Relaxed structures: P4/mmm NbIr(100) on Fm-3m Cu(111)

6 cells of NbIr(100) on 12 of Cu(111), with [001] along [01-1]; the film is strained by +2.2% and −1.8% in the plane and −0.3% along its normal. The learned potential PET-MAD placed the film on the substrate, for up to three pairs of terminations. DFT then relaxed up to 6 Å on each side of the interface, with the rest of the substrate held and the rest of the film rigid, and the same atoms of each slab alone.

The interface (72 Cu, 30 Ir and 30 Nb atoms), relaxed in r2SCAN+rVV10:
132
Lattice="-3.7859 -6.5574 0 7.5718 -4.3716 0 0 0 38.4" pbc="T T F"
Cu 1.262 -8.019 6.77
Cu 3.787 -8.019 6.77
Cu -2.523 -5.834 6.77
Cu 0.001 -5.834 6.77
Cu 2.524 -5.834 6.77
Cu 5.048 -5.834 6.77
Cu -1.261 -3.648 6.77
Cu 1.262 -3.648 6.77
Cu 3.786 -3.648 6.77
Cu 6.31 -3.648 6.77
Cu 0.001 -1.462 6.77
Cu 2.525 -1.462 6.77
Cu 3.786 -9.477 8.798
Cu 0 -7.291 8.798
Cu 2.524 -7.291 8.798
Cu 5.048 -7.291 8.798
Cu -1.262 -5.106 8.798
Cu 1.262 -5.106 8.798
Cu 3.786 -5.106 8.798
Cu 6.31 -5.106 8.798
Cu 0 -2.92 8.798
Cu 2.524 -2.92 8.798
Cu 5.048 -2.92 8.798
Cu 1.262 -0.734 8.798
Cu 0.005 -8.741 10.83
Cu 2.529 -8.741 10.83
Cu -3.781 -6.555 10.83
Cu -1.257 -6.555 10.83
Cu 1.267 -6.555 10.83
Cu 3.791 -6.555 10.83
Cu -2.519 -4.369 10.83
Cu 0.005 -4.369 10.83
Cu 2.529 -4.369 10.83
Cu 5.053 -4.369 10.83
Cu -1.257 -2.184 10.83
Cu 1.267 -2.184 10.83
Cu -2.515 -5.82 12.845
Cu -1.257 -3.642 12.845
Cu 0 -1.464 12.845
Cu 2.532 -10.201 12.889
Cu -1.239 -8.024 12.868
Cu 1.288 -8.024 12.904
Cu 3.786 -8.019 12.883
Cu 0.026 -5.841 12.867
Cu 2.548 -5.839 12.918
Cu 5.055 -5.822 12.883
Cu 1.289 -3.655 12.867
Cu 3.81 -3.656 12.905
Cu 1.213 -0.7 14.83
Cu 3.761 -9.477 14.932
Cu 0 -7.301 14.921
Cu 5.003 -7.259 14.892
Cu -1.253 -5.074 14.859
Cu 1.234 -5.083 14.939
Cu 6.303 -5.073 14.932
Cu -0.014 -2.933 14.858
Cu 2.538 -2.903 14.922
Cu 1.228 -9.451 14.995
Cu 2.521 -7.266 15.006
Cu 3.769 -5.105 15.006
Cu -1.337 -6.565 16.784
Cu -2.477 -4.356 16.837
Cu -1.251 -2.236 16.832
Cu 1.232 -2.118 16.789
Cu 2.55 -8.768 16.996
Cu 1.199 -6.515 16.979
Cu 5.08 -4.383 16.999
Cu 2.454 -4.339 16.976
Cu -0.029 -4.358 17.145
Cu 0.003 -0.005 17.195
Cu 3.793 -6.564 17.428
Cu 3.735 -2.159 17.388
Ir 4.252 -9.06 19.091
Ir 1.812 -7.634 19.127
Ir -0.655 -6.167 19.068
Ir 6.174 -5.729 19.09
Ir 3.719 -4.329 19.127
Ir 1.215 -2.926 19.069
Nb 1.509 -5.258 20.217
Nb -1.038 -3.786 20.151
Nb 0.86 -0.51 20.169
Nb 4.024 -6.707 20.329
Nb 5.894 -3.417 20.295
Nb 3.366 -1.956 20.311
Ir 4.34 -9.09 21.84
Ir -0.717 -6.124 21.83
Ir 6.243 -5.793 21.839
Ir 1.146 -2.897 21.831
Ir 1.801 -7.605 21.862
Ir 3.688 -4.338 21.862
Nb 1.49 -5.247 23.248
Nb -1.052 -3.779 23.218
Nb 0.871 -0.518 23.211
Nb 4.014 -6.704 23.27
Nb 5.903 -3.423 23.268
Nb 3.376 -1.964 23.254
Ir 4.327 -9.07 24.702
Ir 1.803 -7.613 24.702
Ir -0.721 -6.156 24.702
Ir 6.22 -5.792 24.702
Ir 3.696 -4.334 24.702
Ir 1.172 -2.877 24.702
Nb 4.011 -6.702 26.124
Nb 1.487 -5.245 26.124
Nb -1.037 -3.788 26.124
Nb 5.904 -3.424 26.124
Nb 3.38 -1.966 26.124
Nb 0.856 -0.509 26.124
Ir 4.324 -9.071 27.54
Ir 1.8 -7.614 27.54
Ir -0.724 -6.157 27.54
Ir 6.217 -5.793 27.54
Ir 3.693 -4.336 27.54
Ir 1.169 -2.878 27.54
Nb 4.008 -6.702 28.952
Nb 1.484 -5.245 28.952
Nb -1.04 -3.788 28.952
Nb 5.901 -3.423 28.952
Nb 3.377 -1.966 28.952
Nb 0.853 -0.509 28.952
Ir 4.323 -9.075 30.469
Ir 1.799 -7.618 30.469
Ir -0.725 -6.161 30.469
Ir 6.216 -5.796 30.469
Ir 3.692 -4.339 30.469
Ir 1.168 -2.882 30.469
Nb 4.01 -6.707 31.665
Nb 1.486 -5.25 31.665
Nb -1.038 -3.793 31.665
Nb 5.903 -3.428 31.665
Nb 3.379 -1.971 31.665
Nb 0.855 -0.514 31.665

The strained slab of P4/mmm NbIr(100) alone (30 Ir and 30 Nb atoms), relaxed in r2SCAN+rVV10:
60
Lattice="-3.7859 -6.5574 0 7.5718 -4.3716 0 0 0 25.6" pbc="T T F"
Ir 4.318 -9.076 6.55
Ir 1.794 -7.619 6.55
Ir -0.73 -6.162 6.55
Ir 6.211 -5.797 6.55
Ir 3.687 -4.34 6.55
Ir 1.163 -2.883 6.55
Nb 4.002 -6.708 7.639
Nb 1.478 -5.25 7.639
Nb -1.046 -3.793 7.639
Nb 5.895 -3.429 7.639
Nb 3.371 -1.972 7.639
Nb 0.847 -0.515 7.639
Ir 4.318 -9.076 9.239
Ir 1.794 -7.619 9.239
Ir -0.73 -6.162 9.239
Ir 6.211 -5.798 9.239
Ir 3.687 -4.341 9.239
Ir 1.163 -2.883 9.239
Nb 4.002 -6.708 10.642
Nb 1.478 -5.251 10.642
Nb -1.046 -3.794 10.642
Nb 5.895 -3.429 10.642
Nb 3.371 -1.972 10.642
Nb 0.847 -0.515 10.642
Ir 4.318 -9.076 12.098
Ir 1.794 -7.619 12.098
Ir -0.73 -6.162 12.098
Ir 6.21 -5.798 12.098
Ir 3.687 -4.34 12.098
Ir 1.163 -2.883 12.098
Nb 4.002 -6.708 13.52
Nb 1.478 -5.251 13.52
Nb -1.046 -3.794 13.52
Nb 5.895 -3.43 13.52
Nb 3.371 -1.973 13.52
Nb 0.847 -0.515 13.52
Ir 4.315 -9.078 14.936
Ir 1.791 -7.62 14.936
Ir -0.733 -6.163 14.936
Ir 6.208 -5.799 14.936
Ir 3.684 -4.342 14.936
Ir 1.16 -2.885 14.936
Nb 3.999 -6.708 16.348
Nb 1.475 -5.251 16.348
Nb -1.049 -3.794 16.348
Nb 5.892 -3.43 16.348
Nb 3.368 -1.972 16.348
Nb 0.844 -0.515 16.348
Ir 4.314 -9.081 17.865
Ir 1.79 -7.624 17.865
Ir -0.734 -6.167 17.865
Ir 6.207 -5.802 17.865
Ir 3.683 -4.345 17.865
Ir 1.159 -2.888 17.865
Nb 4.001 -6.713 19.061
Nb 1.477 -5.256 19.061
Nb -1.047 -3.799 19.061
Nb 5.894 -3.435 19.061
Nb 3.37 -1.977 19.061
Nb 0.846 -0.52 19.061

The interface (72 Cu, 30 Ir and 30 Nb atoms), relaxed in r2SCAN+rVV10:
132
Lattice="-3.7859 -6.5574 0 7.5718 -4.3716 0 0 0 38.4" pbc="T T F"
Cu 1.262 -8.019 6.673
Cu 3.787 -8.019 6.673
Cu -2.523 -5.834 6.673
Cu 0.001 -5.834 6.673
Cu 2.524 -5.834 6.673
Cu 5.048 -5.834 6.673
Cu -1.261 -3.648 6.673
Cu 1.262 -3.648 6.673
Cu 3.786 -3.648 6.673
Cu 6.31 -3.648 6.673
Cu 0.001 -1.462 6.673
Cu 2.525 -1.462 6.673
Cu 3.786 -9.477 8.701
Cu 0 -7.291 8.701
Cu 2.524 -7.291 8.701
Cu 5.048 -7.291 8.701
Cu -1.262 -5.106 8.701
Cu 1.262 -5.106 8.701
Cu 3.786 -5.106 8.701
Cu 6.31 -5.106 8.701
Cu 0 -2.92 8.701
Cu 2.524 -2.92 8.701
Cu 5.048 -2.92 8.701
Cu 1.262 -0.734 8.701
Cu 0.005 -8.741 10.733
Cu 2.529 -8.741 10.733
Cu -3.781 -6.555 10.733
Cu -1.257 -6.555 10.733
Cu 1.267 -6.555 10.733
Cu 3.791 -6.555 10.733
Cu -2.519 -4.369 10.733
Cu 0.005 -4.369 10.733
Cu 2.529 -4.369 10.733
Cu 5.053 -4.369 10.733
Cu -1.257 -2.184 10.733
Cu 1.267 -2.184 10.733
Cu 2.518 -10.19 12.751
Cu -1.236 -8.023 12.802
Cu 1.272 -8.006 12.806
Cu 3.773 -8.008 12.754
Cu -2.509 -5.823 12.752
Cu 0.021 -5.84 12.795
Cu 2.53 -5.825 12.814
Cu 5.042 -5.81 12.754
Cu -1.25 -3.643 12.755
Cu 1.288 -3.646 12.795
Cu 3.789 -3.646 12.806
Cu 0.008 -1.463 12.752
Cu 3.77 -9.476 14.748
Cu 5.018 -7.261 14.731
Cu 6.313 -5.072 14.748
Cu 1.244 -9.453 14.85
Cu -2.529 -7.275 14.776
Cu -1.23 -5.09 14.783
Cu 0.014 -2.936 14.783
Cu 0.011 -7.301 14.899
Cu 2.531 -7.26 14.882
Cu 1.255 -5.088 14.9
Cu 3.773 -5.108 14.882
Cu 2.55 -2.905 14.899
Cu 5.036 -8.71 16.667
Cu 6.283 -6.55 16.668
Cu 2.558 -8.761 16.836
Cu -1.328 -6.514 16.812
Cu 5.088 -4.379 16.834
Cu 1.199 -2.137 16.81
Cu 3.77 -10.91 16.89
Cu 1.249 -6.539 16.96
Cu 2.509 -4.356 16.963
Cu -0.083 -4.314 17.14
Cu 3.847 -6.583 17.219
Cu -0.022 -8.72 17.447
Nb 4.692 -9.263 19.095
Nb 6.597 -5.964 19.094
Nb 2.179 -7.825 19.193
Nb -0.386 -6.337 19.181
Nb 4.096 -4.508 19.193
Nb 1.521 -3.029 19.181
Ir 4.377 -6.882 20.425
Ir -0.668 -3.97 20.429
Ir 2.495 -10.168 20.484
Ir -0.04 -8.704 20.465
Ir -2.568 -7.244 20.482
Ir 1.855 -5.426 20.463
Nb 4.7 -9.243 21.949
Nb 6.584 -5.981 21.949
Nb 2.176 -7.794 21.977
Nb -0.355 -6.333 21.974
Nb 4.066 -4.52 21.977
Nb 1.535 -3.058 21.974
Ir 2.493 -10.166 23.341
Ir -0.038 -8.705 23.335
Ir -2.567 -7.244 23.34
Ir 4.382 -6.885 23.329
Ir 1.855 -5.426 23.34
Ir -0.671 -3.968 23.33
Nb 4.695 -9.251 24.749
Nb 2.171 -7.793 24.749
Nb -0.353 -6.336 24.749
Nb 6.588 -5.972 24.749
Nb 4.064 -4.515 24.749
Nb 1.54 -3.058 24.749
Ir 2.486 -10.161 26.171
Ir -0.038 -8.704 26.171
Ir -2.562 -7.247 26.171
Ir 4.379 -6.883 26.171
Ir 1.855 -5.426 26.171
Ir -0.669 -3.968 26.171
Nb 4.694 -9.248 27.592
Nb 2.17 -7.791 27.592
Nb -0.354 -6.334 27.592
Nb 6.587 -5.97 27.592
Nb 4.063 -4.512 27.592
Nb 1.539 -3.055 27.592
Ir 2.484 -10.162 29.019
Ir -0.04 -8.705 29.019
Ir -2.564 -7.248 29.019
Ir 4.377 -6.884 29.019
Ir 1.853 -5.426 29.019
Ir -0.671 -3.969 29.019
Nb 4.694 -9.25 30.583
Nb 2.17 -7.793 30.583
Nb -0.354 -6.336 30.583
Nb 6.587 -5.972 30.583
Nb 4.063 -4.514 30.583
Nb 1.539 -3.057 30.583
Ir 2.485 -10.165 31.73
Ir -0.04 -8.708 31.73
Ir -2.563 -7.25 31.73
Ir 4.377 -6.886 31.73
Ir 1.853 -5.429 31.73
Ir -0.671 -3.972 31.73

The strained slab of P4/mmm NbIr(100) alone (30 Ir and 30 Nb atoms), relaxed in r2SCAN+rVV10:
60
Lattice="-3.7859 -6.5574 0 7.5718 -4.3716 0 0 0 25.6" pbc="T T F"
Nb 4.725 -9.264 6.46
Nb 1.527 -3.045 6.463
Nb 2.309 -7.869 6.605
Nb -0.455 -6.273 6.597
Nb 3.94 -4.439 6.604
Nb -0.877 -1.658 6.598
Ir -0.023 -8.68 7.772
Ir -2.555 -7.247 7.802
Ir 4.403 -6.866 7.773
Ir 1.846 -5.443 7.772
Ir -0.661 -3.968 7.802
Ir 6.274 -3.626 7.773
Nb 4.697 -9.248 9.231
Nb 1.553 -3.061 9.231
Nb 2.18 -7.795 9.268
Nb -0.355 -6.331 9.302
Nb 6.605 -5.978 9.303
Nb 4.07 -4.514 9.265
Ir 2.499 -10.151 10.668
Ir -0.035 -8.715 10.668
Ir -2.554 -7.247 10.673
Ir 4.381 -6.892 10.668
Ir 1.869 -5.416 10.668
Ir -0.661 -3.969 10.673
Nb 4.702 -9.25 12.084
Nb 2.178 -7.793 12.084
Nb -0.346 -6.336 12.084
Nb 6.595 -5.972 12.084
Nb 4.071 -4.515 12.084
Nb 1.548 -3.057 12.084
Ir 2.494 -10.161 13.506
Ir -0.03 -8.704 13.506
Ir -2.554 -7.247 13.506
Ir 4.387 -6.883 13.506
Ir 1.863 -5.425 13.506
Ir -0.661 -3.968 13.506
Nb 4.702 -9.248 14.927
Nb 2.178 -7.791 14.927
Nb -0.346 -6.334 14.927
Nb 6.595 -5.969 14.927
Nb 4.071 -4.512 14.927
Nb 1.547 -3.055 14.927
Ir 2.491 -10.162 16.354
Ir -0.033 -8.705 16.354
Ir -2.557 -7.248 16.354
Ir 4.384 -6.884 16.354
Ir 1.86 -5.426 16.354
Ir -0.664 -3.969 16.354
Nb 4.701 -9.25 17.918
Nb 2.177 -7.793 17.918
Nb -0.347 -6.336 17.918
Nb 6.594 -5.971 17.918
Nb 4.07 -4.514 17.918
Nb 1.546 -3.057 17.918
Ir 2.492 -10.165 19.065
Ir -0.032 -8.707 19.065
Ir -2.556 -7.25 19.065
Ir 4.385 -6.886 19.065
Ir 1.861 -5.429 19.065
Ir -0.663 -3.972 19.065
